Relaxed structures: Fm-3m Au(100) on I-42d AgInSe2(110)

12 cells of Au(100) on 2 of AgInSe2(110), with [011] along [1-10]; the film is strained by +1.3% and −0.6% in the plane and −0.6% along its normal. The learned potential PET-MAD placed the film on the substrate, for up to three pairs of terminations. DFT then relaxed up to 6 Å on each side of the interface, with the rest of the substrate held and the rest of the film rigid, and the same atoms of each slab alone.

The interface (Ag22Au72In22Se44), relaxed in r2SCAN+rVV10:
160
Lattice="5.1362 6.9808 0 -9.4878 6.9808 0 0 0 48" pbc="T T F"
Se -4.614 6.185 6.682
Se 2.698 6.185 6.682
Se 0.02 2.693 7.23
Se -2.156 9.674 7.23
In -2.646 7.216 7.811
In 4.666 7.216 7.811
Ag -4.986 3.939 7.855
Ag 2.326 3.939 7.855
Ag -5.486 6.789 9.06
Ag 1.826 6.789 9.06
In -1.106 3.61 9.363
Se -8.168 6.192 9.354
Se -0.856 6.192 9.354
Se -5.657 9.51 9.437
Se 1.655 9.51 9.437
In -3.282 10.591 9.363
Se 0.095 2.654 11.485
Se -4.672 6.073 11.5
Se 2.64 6.073 11.5
Ag -2.193 6.985 11.509
Ag 5.119 6.985 11.509
Se -2.081 9.635 11.485
In -6.928 10.443 11.506
In 0.384 10.443 11.506
Se -5.747 9.58 13.647
Se 1.565 9.58 13.647
Ag -1.088 3.49 13.67
Se -8.288 6.127 13.693
Se -0.976 6.127 13.693
In -5.832 6.981 13.67
In 1.48 6.981 13.67
Ag -3.264 10.471 13.67
In 0 0 15.837
Ag -4.744 3.49 15.837
Ag 2.568 3.49 15.837
Se -4.632 6.127 15.814
Se 2.68 6.127 15.814
In -2.176 6.981 15.837
Se 0.084 2.599 15.86
Se -2.091 9.58 15.86
Se -3.544 2.636 18.026
In -1.088 3.49 18.003
Se -1.003 6.09 17.98
Ag -5.832 6.981 18.003
Ag 1.48 6.981 18.003
Se -5.72 9.617 18.026
In -3.264 10.471 18.003
Se -3.179 13.07 17.98
Se 0.112 2.636 20.147
Se -2.064 9.617 20.147
Ag 0 0 20.17
In -4.744 3.49 20.17
In 2.568 3.49 20.17
Se -4.659 6.09 20.193
Se 2.653 6.09 20.193
Ag -2.176 6.981 20.17
Ag -1.088 3.49 22.337
In -5.832 6.981 22.337
In 1.48 6.981 22.337
Se -5.747 9.58 22.314
Se 1.565 9.58 22.314
Ag -3.264 10.471 22.337
Se -8.288 6.127 22.36
Se -0.976 6.127 22.36
Se -4.607 6.11 24.448
Se 0.119 2.578 24.472
Ag -4.709 3.483 24.539
Se 2.672 6.117 24.475
In -2.157 7.007 24.52
Se -2.06 9.601 24.517
Ag -6.914 10.475 24.497
In -4.354 13.939 24.525
Ag -6.038 7.143 26.38
In -1.113 3.503 26.565
Ag 1.369 6.936 26.601
Se -5.641 9.683 26.643
Se -1.1 6.098 26.738
Se 1.631 9.542 26.67
In -3.168 10.453 26.723
Se -3.263 13.066 26.737
Se 0.324 2.582 28.532
Se -4.982 5.976 28.52
Se -1.926 9.421 28.767
In -4.457 3.468 28.938
Se 2.442 6.161 28.879
In -6.683 10.515 28.869
Ag -2.515 6.647 28.977
Ag 5.107 6.978 28.995
Au -0.422 2.773 30.993
Au -2.692 4.46 30.974
Au -5.187 6.309 31.022
Au -1.605 10.843 31.042
Au 1.363 4.967 31.07
Au 3.252 7.327 31.08
Au -7.552 7.842 31.065
Au -3.251 8.382 31.091
Au -0.854 6.714 31.178
Au 0.893 8.981 31.15
Au -5.592 9.963 31.17
Au -3.989 12.359 31.187
Au 0.035 0.564 33.109
Au -2.26 2.336 33.128
Au 1.718 2.91 33.074
Au -4.707 4.111 33.082
Au -0.61 4.651 33.11
Au 3.446 5.178 33.124
Au -7.064 5.782 33.11
Au -2.99 6.378 33.089
Au 1.169 6.99 33.143
Au -1.221 8.749 33.116
Au -5.349 8.075 33.19
Au -3.618 10.386 33.165
Au -2.646 4.358 35.13
Au -7.418 7.826 35.135
Au -0.265 2.602 35.185
Au 1.433 4.925 35.153
Au -5.019 6.073 35.192
Au -0.92 6.673 35.157
Au 3.174 7.247 35.17
Au -3.277 8.386 35.171
Au 0.801 9.017 35.158
Au -5.697 10.138 35.171
Au -1.585 10.738 35.166
Au -3.968 12.469 35.155
Au 0.061 0.553 37.194
Au -2.311 2.298 37.194
Au 1.773 2.88 37.194
Au -4.683 4.043 37.194
Au -0.599 4.625 37.194
Au 3.485 5.207 37.194
Au -7.055 5.789 37.194
Au -2.971 6.37 37.194
Au 1.113 6.952 37.194
Au -5.343 8.116 37.194
Au -1.259 8.697 37.194
Au -3.631 10.443 37.194
Au -0.275 2.581 39.247
Au -2.647 4.326 39.247
Au 1.437 4.908 39.247
Au -5.019 6.071 39.247
Au -0.935 6.653 39.247
Au 3.149 7.235 39.247
Au -7.391 7.816 39.247
Au -3.307 8.398 39.247
Au 0.777 8.98 39.247
Au -5.679 10.143 39.247
Au -1.595 10.725 39.247
Au -3.967 12.47 39.247
Au 0.056 0.545 41.272
Au -2.316 2.291 41.272
Au 1.768 2.872 41.272
Au -4.688 4.036 41.272
Au -0.604 4.617 41.272
Au 3.48 5.199 41.272
Au -7.06 5.781 41.272
Au -2.976 6.363 41.272
Au 1.108 6.944 41.272
Au -5.348 8.108 41.272
Au -1.264 8.69 41.272
Au -3.636 10.435 41.272

The strained slab of Fm-3m Au(100) alone (Au72), relaxed in r2SCAN+rVV10:
72
Lattice="5.1362 6.9808 0 -9.4878 6.9808 0 0 0 24" pbc="T T F"
Au -0.272 2.589 6.953
Au -2.645 4.335 6.953
Au 1.44 4.916 6.954
Au -5.016 6.08 6.953
Au -0.935 6.664 6.953
Au 3.152 7.243 6.954
Au -7.389 7.825 6.953
Au -3.306 8.409 6.952
Au 0.779 8.99 6.953
Au -5.677 10.151 6.954
Au -1.593 10.735 6.953
Au -3.966 12.479 6.954
Au 0.055 0.555 8.954
Au -2.316 2.3 8.953
Au 1.767 2.881 8.954
Au -4.689 4.046 8.953
Au -0.604 4.628 8.953
Au 3.479 5.208 8.954
Au -7.061 5.79 8.953
Au -2.976 6.373 8.953
Au 1.107 6.955 8.953
Au -5.349 8.116 8.954
Au -1.264 8.7 8.954
Au -3.636 10.444 8.954
Au -0.277 2.593 10.988
Au -2.649 4.338 10.988
Au 1.435 4.92 10.988
Au -5.02 6.083 10.988
Au -0.937 6.665 10.988
Au 3.147 7.247 10.988
Au -7.393 7.828 10.988
Au -3.308 8.41 10.988
Au 0.776 8.992 10.988
Au -5.68 10.154 10.988
Au -1.596 10.738 10.988
Au -3.969 12.482 10.988
Au 0.051 0.557 13.023
Au -2.321 2.303 13.023
Au 1.763 2.884 13.023
Au -4.693 4.048 13.023
Au -0.609 4.63 13.023
Au 3.475 5.211 13.023
Au -7.065 5.793 13.023
Au -2.981 6.375 13.023
Au 1.103 6.956 13.023
Au -5.353 8.12 13.023
Au -1.269 8.702 13.023
Au -3.641 10.447 13.023
Au -0.284 2.585 15.077
Au -2.656 4.33 15.077
Au 1.427 4.912 15.077
Au -5.028 6.076 15.077
Au -0.944 6.657 15.077
Au 3.14 7.239 15.077
Au -7.4 7.821 15.077
Au -3.316 8.402 15.077
Au 0.768 8.984 15.077
Au -5.688 10.148 15.077
Au -1.604 10.729 15.077
Au -3.976 12.475 15.077
Au 0.046 0.55 17.101
Au -2.326 2.295 17.101
Au 1.758 2.877 17.101
Au -4.697 4.04 17.101
Au -0.614 4.622 17.101
Au 3.47 5.203 17.101
Au -7.069 5.785 17.101
Au -2.985 6.367 17.101
Au 1.099 6.949 17.101
Au -5.357 8.112 17.101
Au -1.273 8.694 17.101
Au -3.645 10.439 17.101
